Relaxed surfaces of Mn6Rh6Ga3Ge (R-3m)

Miller indices refer to the conventional cell with roughly a = 4.2 Å, c = 41.8 Å. A slab's termination, or an adsorbate's site, needn't be the most stable one. Unless it was free, the lattice is the bulk crystal's, which may come from another functional.

A (0001) slab (3 Ga, 1 Ge, 6 Mn and 6 Rh atoms, net moment 1.4 μB), relaxed in r2SCAN with the first 6 atoms held:
16
Lattice="4.2646 0 0 -2.1323 3.6933 0 0 0 27.5002" pbc="T T F"
Ga 2.132 1.231 11.674
Rh 0 0 12.463
Mn 0 2.462 13.331
Rh 2.132 1.231 14.247
Ga 0 0 15.096
Rh 0 2.462 15.936
Mn 0 0 7.324
Ge 0 2.462 8.044
Mn 2.132 1.231 8.974
Mn 0 0 9.887
Rh 0 2.462 10.691
Mn 2.132 1.231 16.828
Rh 0 0 17.692
Ga 0 2.462 18.641
Rh 2.132 1.231 19.343
Mn 0 0 20.281

A (1 0 -1 16) slab (15 Ga, 5 Ge, 30 Mn and 30 Rh atoms, net moment 5.7 μB), relaxed in r2SCAN:
80
Lattice="4.2646 0 0 0 24.1659 0 0 0 23.0379" pbc="T T F"
Mn 2.132 7.623 7.037
Mn 0 9.267 6.994
Ge 0 6.126 7.13
Ga 0 12.23 7.103
Mn 0 2.866 7.154
Mn 2.132 4.515 7.153
Mn 0 15.156 7.188
Mn 0 21.123 7.17
Ga 0 24.085 7.225
Rh 2.132 1.447 7.3
Ga 0 18.149 7.282
Rh 2.132 10.69 7.37
Rh 2.132 13.599 7.392
Rh 2.132 16.695 7.4
Rh 2.132 19.613 7.44
Rh 2.132 22.654 7.367
Rh 0 4.555 9.208
Mn 2.132 6.053 9.299
Mn 0 7.573 9.338
Ge 2.132 9.067 9.287
Mn 0 10.625 9.3
Rh 0 1.487 9.359
Ga 2.132 2.958 9.355
Mn 2.132 12.16 9.43
Ga 2.132 15.174 9.376
Rh 0 19.649 9.444
Ga 2.132 21.14 9.427
Rh 0 22.608 9.422
Mn 2.132 24.141 9.391
Rh 0 13.635 9.478
Rh 0 16.604 9.47
Mn 2.132 18.13 9.488
Mn 0 3.041 11.425
Rh 2.132 4.53 11.406
Rh 2.132 7.578 11.406
Ga 0 0.008 11.498
Rh 2.132 1.523 11.494
Ga 0 5.988 11.499
Mn 0 9.046 11.478
Mn 2.132 10.507 11.49
Ge 0 12.069 11.516
Mn 2.132 13.637 11.549
Ga 0 18.187 11.543
Rh 2.132 22.655 11.517
Mn 0 15.123 11.578
Rh 2.132 16.604 11.636
Rh 2.132 19.646 11.617
Mn 0 21.139 11.585
Mn 2.132 6.038 13.545
Mn 2.132 0.032 13.613
Rh 0 1.561 13.586
Ga 2.132 3.029 13.586
Rh 0 4.51 13.582
Rh 0 7.552 13.577
Rh 0 10.545 13.583
Mn 2.132 11.997 13.606
Rh 0 22.694 13.643
Ga 2.132 8.992 13.687
Mn 0 13.509 13.732
Ge 2.132 15.09 13.741
Mn 0 16.61 13.71
Mn 2.132 18.151 13.735
Ga 2.132 21.207 13.651
Rh 0 19.652 13.825
Rh 2.132 1.509 15.643
Rh 2.132 4.547 15.587
Rh 2.132 13.481 15.649
Ga 0 6.007 15.742
Rh 2.132 7.459 15.65
Rh 2.132 10.588 15.668
Rh 2.132 22.702 15.667
Ga 0 0.077 15.794
Mn 0 9.019 15.845
Mn 0 3.034 15.856
Ge 0 18.053 15.918
Mn 2.132 19.675 15.91
Mn 0 21.325 15.876
Ga 0 11.956 15.961
Mn 0 14.923 16.004
Mn 2.132 16.56 15.976

A (11-20) slab (15 Ga, 5 Ge, 30 Mn and 30 Rh atoms, net moment 5.6 μB), relaxed in r2SCAN:
80
Lattice="7.3865 0 0 2.4622 14.0001 0 0 0 22.8692" pbc="T T F"
Mn 7.302 5.118 7.009
Ge 4.926 7.021 6.997
Mn 2.561 8.876 7.005
Mn 4.894 1.794 7.08
Ga 2.421 3.343 7.134
Mn 2.47 6.07 7.102
Mn 7.383 7.924 7.063
Ga 7.432 10.653 7.149
Mn 4.945 12.226 7.075
Ga 2.462 13.997 7.157
Rh 2.45 0.823 7.301
Rh 7.402 2.571 7.269
Rh 4.764 4.492 7.287
Rh 5.074 9.545 7.296
Rh 2.47 11.413 7.284
Rh 7.403 13.175 7.302
Mn 6.146 6.078 9.234
Mn 3.695 7.907 9.238
Rh 6.137 0.849 9.323
Mn 1.211 1.768 9.329
Rh 3.672 2.632 9.302
Ga 6.128 3.408 9.278
Rh 1.188 4.439 9.286
Mn 3.647 5.246 9.35
Ge 8.612 6.999 9.266
Mn 6.201 8.739 9.338
Rh 8.661 9.565 9.294
Ga 3.724 10.574 9.29
Rh 6.167 11.364 9.304
Mn 8.63 12.229 9.328
Rh 3.697 13.142 9.331
Ga 6.152 13.997 9.325
Ga 7.379 0.004 11.435
Rh 2.457 0.848 11.435
Mn 4.908 1.772 11.435
Rh 7.36 2.651 11.435
Ga 2.433 3.433 11.435
Rh 4.917 4.409 11.435
Mn 7.367 5.247 11.435
Mn 2.43 6.115 11.435
Ge 4.932 7 11.435
Mn 7.435 7.896 11.435
Mn 2.498 8.757 11.435
Rh 4.949 9.607 11.435
Ga 7.414 10.571 11.435
Rh 2.487 11.343 11.435
Mn 4.936 12.235 11.435
Rh 7.384 13.148 11.435
Rh 6.137 0.849 13.546
Mn 1.211 1.768 13.54
Mn 3.647 5.246 13.52
Mn 6.201 8.739 13.531
Mn 8.63 12.229 13.541
Rh 3.697 13.142 13.538
Ga 6.152 13.997 13.544
Rh 3.672 2.632 13.567
Ga 6.128 3.408 13.591
Rh 1.188 4.439 13.584
Mn 6.146 6.078 13.635
Ge 8.612 6.999 13.604
Mn 3.695 7.907 13.631
Rh 8.661 9.565 13.575
Ga 3.724 10.574 13.58
Rh 6.167 11.364 13.565
Rh 2.45 0.823 15.568
Rh 7.402 2.571 15.6
Rh 4.764 4.492 15.582
Rh 5.074 9.545 15.574
Rh 2.47 11.413 15.585
Rh 7.403 13.175 15.567
Ga 2.421 3.343 15.735
Ga 7.432 10.653 15.72
Ga 2.462 13.997 15.713
Mn 4.894 1.794 15.789
Mn 2.47 6.07 15.767
Mn 7.383 7.924 15.806
Mn 4.945 12.226 15.795
Mn 7.302 5.118 15.86
Ge 4.926 7.021 15.872
Mn 2.561 8.876 15.864

A (11-23) slab (15 Ga, 5 Ge, 30 Mn and 30 Rh atoms, net moment 5.2 μB), relaxed in r2SCAN with the first 30 atoms held:
80
Lattice="7.3865 0 0 -1.2311 14.1615 0 0 0 24.7302" pbc="T T F"
Mn 4.924 11.456 10.457
Rh 0 12.36 10.595
Ga 2.462 13.2 10.723
Rh 4.924 14.03 10.85
Mn 1.231 0.78 10.988
Rh 3.693 1.638 11.119
Ga 6.155 2.407 11.236
Rh 1.231 3.39 11.386
Mn 3.693 4.213 11.511
Mn 6.155 5.043 11.638
Ge 1.231 5.953 11.776
Mn 3.693 6.863 11.915
Mn 6.155 7.709 12.044
Rh 1.231 8.541 12.17
Ga 3.693 9.496 12.316
Rh 6.155 10.276 12.435
Mn 1.231 11.135 12.565
Rh 3.693 12.039 12.703
Ga 6.155 12.879 12.831
Rh 1.231 13.709 12.958
Mn 4.924 0.459 13.096
Rh 0 1.317 13.227
Ga 2.462 2.086 13.344
Rh 4.924 3.069 13.494
Mn 0 3.892 13.619
Mn 2.462 4.722 13.746
Ge 4.924 5.632 13.884
Mn 0 6.541 14.023
Mn 2.462 7.388 14.152
Rh 4.924 8.22 14.278
Mn 3.547 4.736 7.216
Rh 1.123 4.21 7.446
Mn 6.118 5.527 7.41
Ge 1.145 6.698 7.433
Mn 3.654 7.485 7.623
Mn 6.217 8.452 7.683
Rh 1.341 9.114 8.081
Ga 3.718 10.189 8.082
Mn 1.242 11.774 8.238
Rh 6.152 10.927 8.327
Rh 3.709 12.667 8.595
Ga 6.154 13.536 8.584
Rh 2.457 0.131 8.844
Mn 4.93 1.117 8.761
Rh 0.029 1.938 9.04
Ga 2.484 2.63 8.98
Rh 4.837 3.724 9.254
Mn -0.09 4.493 9.509
Mn 2.393 5.317 9.501
Ge 4.879 6.263 9.677
Mn -0.048 7.187 9.774
Mn 2.468 7.98 9.962
Rh 4.932 8.812 10.044
Ga 0.006 9.823 10.201
Rh 2.46 10.595 10.326
Ga 0.01 9.18 14.434
Rh 2.459 9.968 14.549
Mn 4.931 10.828 14.653
Rh 0.006 11.721 14.785
Ga 2.474 12.558 14.904
Rh 4.92 13.415 15.026
Mn 1.232 0.153 15.162
Rh 3.727 1.017 15.345
Ga 6.176 1.802 15.483
Rh 1.213 2.84 15.593
Mn 3.684 3.539 15.871
Mn 6.214 4.476 15.94
Ge 1.288 5.358 16.06
Mn 3.739 6.258 16.207
Rh 1.356 7.893 16.276
Mn 6.253 7.188 16.404
Ga 3.733 8.942 16.577
Rh 6.163 9.724 16.553
Rh 3.719 11.445 16.797
Mn 1.251 10.491 16.887
Rh 1.274 13.073 17.028
Ga 6.174 12.242 17.066
Rh 0.027 0.565 17.266
Mn 3.7 13.989 17.342
Ga 2.332 1.387 17.397

A (1 0 -1 10) slab (12 Ga, 4 Ge, 24 Mn and 24 Rh atoms, net moment 4.4 μB), relaxed in r2SCAN with the first 24 atoms held:
64
Lattice="4.2646 0 0 0 18.6429 0 0 0 25.1146" pbc="T T F"
Mn 2.132 12.393 10.628
Rh 0 3.016 10.677
Mn 2.132 4.521 10.993
Mn 0 13.849 10.987
Rh 0 5.986 11.344
Rh 2.132 15.294 11.356
Ga 0 16.833 11.642
Ga 2.132 7.383 11.755
Rh 0 8.943 12.023
Rh 2.132 18.238 12.046
Mn 0 1.06 12.397
Mn 2.132 10.381 12.398
Rh 2.132 2.56 12.717
Mn 0 11.824 12.768
Ga 0 4.011 13.08
Ge 2.132 13.328 13.084
Mn 0 14.832 13.401
Rh 2.132 5.455 13.451
Mn 0 6.96 13.766
Mn 2.132 16.288 13.76
Rh 2.132 8.425 14.118
Rh 0 17.733 14.129
Ga 2.132 0.629 14.416
Ga 0 9.822 14.529
Mn 0 7.053 7.383
Rh 2.132 16.462 7.355
Ge 2.132 8.57 7.548
Ga 0 17.779 7.579
Mn 0 9.992 7.8
Rh 2.132 0.589 8.045
Mn 0 2.086 8.121
Mn 2.132 11.496 8.09
Rh 2.132 3.524 8.677
Rh 0 12.835 8.68
Ga 2.132 14.386 8.734
Ga 0 4.901 8.946
Rh 2.132 6.482 9.133
Rh 0 15.734 9.274
Mn 2.132 17.25 9.643
Mn 0 7.942 9.682
Rh 0 0.13 9.981
Mn 2.132 9.43 10.02
Ga 2.132 1.584 10.326
Ge 0 10.908 10.308
Rh 0 2.043 14.793
Rh 2.132 11.362 14.76
Mn 2.132 3.511 15.13
Mn 0 12.781 15.08
Rh 0 5.001 15.458
Mn 2.132 14.254 15.529
Ga 2.132 6.478 15.929
Ge 0 15.879 16.049
Rh 0 7.876 16.168
Mn 2.132 17.336 16.266
Mn 0 0.149 16.609
Rh 2.132 1.546 16.749
Mn 2.132 9.363 16.687
Rh 0 10.924 16.794
Ga 0 2.987 17.243
Rh 0 13.737 17.335
Rh 2.132 4.431 17.441
Ga 2.132 12.185 17.36
Mn 0 5.907 17.869
Mn 2.132 15.058 17.979
